Relaxed structures: LuScMn4C4

Biaxial strain was applied to LuScMn4C4 in the (001) plane. Positive strain is tensile. Indices refer to the conventional cell of the ordered crystal (F222). The atoms and the rest of the lattice relaxed, so that the only stress is the imposed one.

LuScMn4C4 (F222), +1.2% biaxial strain in the (001) plane, relaxed in r2SCAN:
{"group": "F222", "cell": {"a": 6.277, "b": 8.189, "c": 8.501}, "sites": [["C", "8f", 0, 0.2003, 0], ["C", "8i", 0.25, 0.0521, 0.25], ["Lu", "4d", 0.25, 0.25, 0.75], ["Mn", "8g", 0, 0, 0.1381], ["Mn", "8h", 0.25, 0.25, 0.1113], ["Sc", "4b", 0, 0, 0.5]]}

LuScMn4C4 (F222), +1.2% biaxial strain in the (001) plane, relaxed in PBEsol:
{"group": "F222", "cell": {"a": 6.238, "b": 8.151, "c": 8.468}, "sites": [["C", "8f", 0, 0.1997, 0], ["C", "8i", 0.25, 0.0528, 0.25], ["Lu", "4d", 0.25, 0.25, 0.75], ["Mn", "8g", 0, 0, 0.1377], ["Mn", "8h", 0.25, 0.25, 0.1117], ["Sc", "4b", 0, 0, 0.5]]}

LuScMn4C4 (F222), +1.2% biaxial strain in the (001) plane, relaxed in HSE06:
{"group": "F222", "cell": {"a": 6.207, "b": 8.104, "c": 8.568}, "sites": [["C", "8f", 0, 0.1998, 0], ["C", "8i", 0.25, 0.0542, 0.25], ["Lu", "4d", 0.25, 0.25, 0.75], ["Mn", "8g", 0, 0, 0.1371], ["Mn", "8h", 0.25, 0.25, 0.1118], ["Sc", "4b", 0, 0, 0.5]]}

LuScMn4C4 (F222), +2.4% biaxial strain in the (001) plane, relaxed in r2SCAN:
{"group": "F222", "cell": {"a": 6.351, "b": 8.286, "c": 8.402}, "sites": [["C", "8f", 0, 0.2011, 0], ["C", "8i", 0.25, 0.0511, 0.25], ["Lu", "4d", 0.25, 0.25, 0.75], ["Mn", "8g", 0, 0, 0.1389], ["Mn", "8h", 0.25, 0.25, 0.1107], ["Sc", "4b", 0, 0, 0.5]]}

LuScMn4C4 (F222), +2.4% biaxial strain in the (001) plane, relaxed in PBEsol:
{"group": "F222", "cell": {"a": 6.312, "b": 8.248, "c": 8.366}, "sites": [["C", "8f", 0, 0.2004, 0], ["C", "8i", 0.25, 0.0519, 0.25], ["Lu", "4d", 0.25, 0.25, 0.75], ["Mn", "8g", 0, 0, 0.1385], ["Mn", "8h", 0.25, 0.25, 0.1111], ["Sc", "4b", 0, 0, 0.5]]}

LuScMn4C4 (F222), +2.4% biaxial strain in the (001) plane, relaxed in HSE06:
{"group": "F222", "cell": {"a": 6.281, "b": 8.2, "c": 8.462}, "sites": [["C", "8f", 0, 0.2006, 0], ["C", "8i", 0.25, 0.0531, 0.25], ["Lu", "4d", 0.25, 0.25, 0.75], ["Mn", "8g", 0, 0, 0.1383], ["Mn", "8h", 0.25, 0.25, 0.1109], ["Sc", "4b", 0, 0, 0.5]]}

LuScMn4C4 (F222), +3.6% biaxial strain in the (001) plane, relaxed in r2SCAN:
{"group": "F222", "cell": {"a": 6.426, "b": 8.31, "c": 8.383}, "sites": [["C", "8g", 0, 0, 0.202], ["C", "8h", 0.25, 0.25, 0.55], ["Lu", "4c", 0.25, 0.25, 0.25], ["Mn", "8f", 0, 0.1396, 0], ["Mn", "8i", 0.25, 0.1102, 0.75], ["Sc", "4b", 0, 0, 0.5]]}

LuScMn4C4 (F222), +3.6% biaxial strain in the (001) plane, relaxed in PBEsol:
{"group": "F222", "cell": {"a": 6.386, "b": 8.272, "c": 8.344}, "sites": [["C", "8g", 0, 0, 0.2011], ["C", "8h", 0.25, 0.25, 0.5509], ["Lu", "4c", 0.25, 0.25, 0.25], ["Mn", "8f", 0, 0.1392, 0], ["Mn", "8i", 0.25, 0.1106, 0.75], ["Sc", "4b", 0, 0, 0.5]]}

LuScMn4C4 (F222), +3.6% biaxial strain in the (001) plane, relaxed in HSE06:
{"group": "F222", "cell": {"a": 6.354, "b": 8.296, "c": 8.364}, "sites": [["C", "8f", 0, 0.2015, 0], ["C", "8i", 0.25, 0.0519, 0.25], ["Lu", "4d", 0.25, 0.25, 0.75], ["Mn", "8g", 0, 0, 0.1394], ["Mn", "8h", 0.25, 0.25, 0.11], ["Sc", "4b", 0, 0, 0.5]]}

LuScMn4C4 (F222), +3.6% biaxial strain in the (001) plane, other dimensions held, relaxed in r2SCAN:
{"group": "F222", "cell": {"a": 6.426, "b": 8.383, "c": 8.607}, "sites": [["C", "8f", 0, 0.199, 0], ["C", "8i", 0.25, 0.0529, 0.25], ["Lu", "4d", 0.25, 0.25, 0.75], ["Mn", "8g", 0, 0, 0.1388], ["Mn", "8h", 0.25, 0.25, 0.1108], ["Sc", "4b", 0, 0, 0.5]]}

LuScMn4C4 (F222), +3.6% biaxial strain in the (001) plane, other dimensions held, relaxed in PBEsol:
{"group": "F222", "cell": {"a": 6.386, "b": 8.344, "c": 8.576}, "sites": [["C", "8f", 0, 0.1979, 0], ["C", "8i", 0.25, 0.0539, 0.25], ["Lu", "4d", 0.25, 0.25, 0.75], ["Mn", "8g", 0, 0, 0.1384], ["Mn", "8h", 0.25, 0.25, 0.1112], ["Sc", "4b", 0, 0, 0.5]]}

LuScMn4C4 (F222), +3.6% biaxial strain in the (001) plane, other dimensions held, relaxed in HSE06:
{"group": "F222", "cell": {"a": 6.354, "b": 8.296, "c": 8.683}, "sites": [["C", "8f", 0, 0.1994, 0], ["C", "8i", 0.25, 0.0549, 0.25], ["Lu", "4d", 0.25, 0.25, 0.75], ["Mn", "8g", 0, 0, 0.1376], ["Mn", "8h", 0.25, 0.25, 0.1112], ["Sc", "4b", 0, 0, 0.5]]}
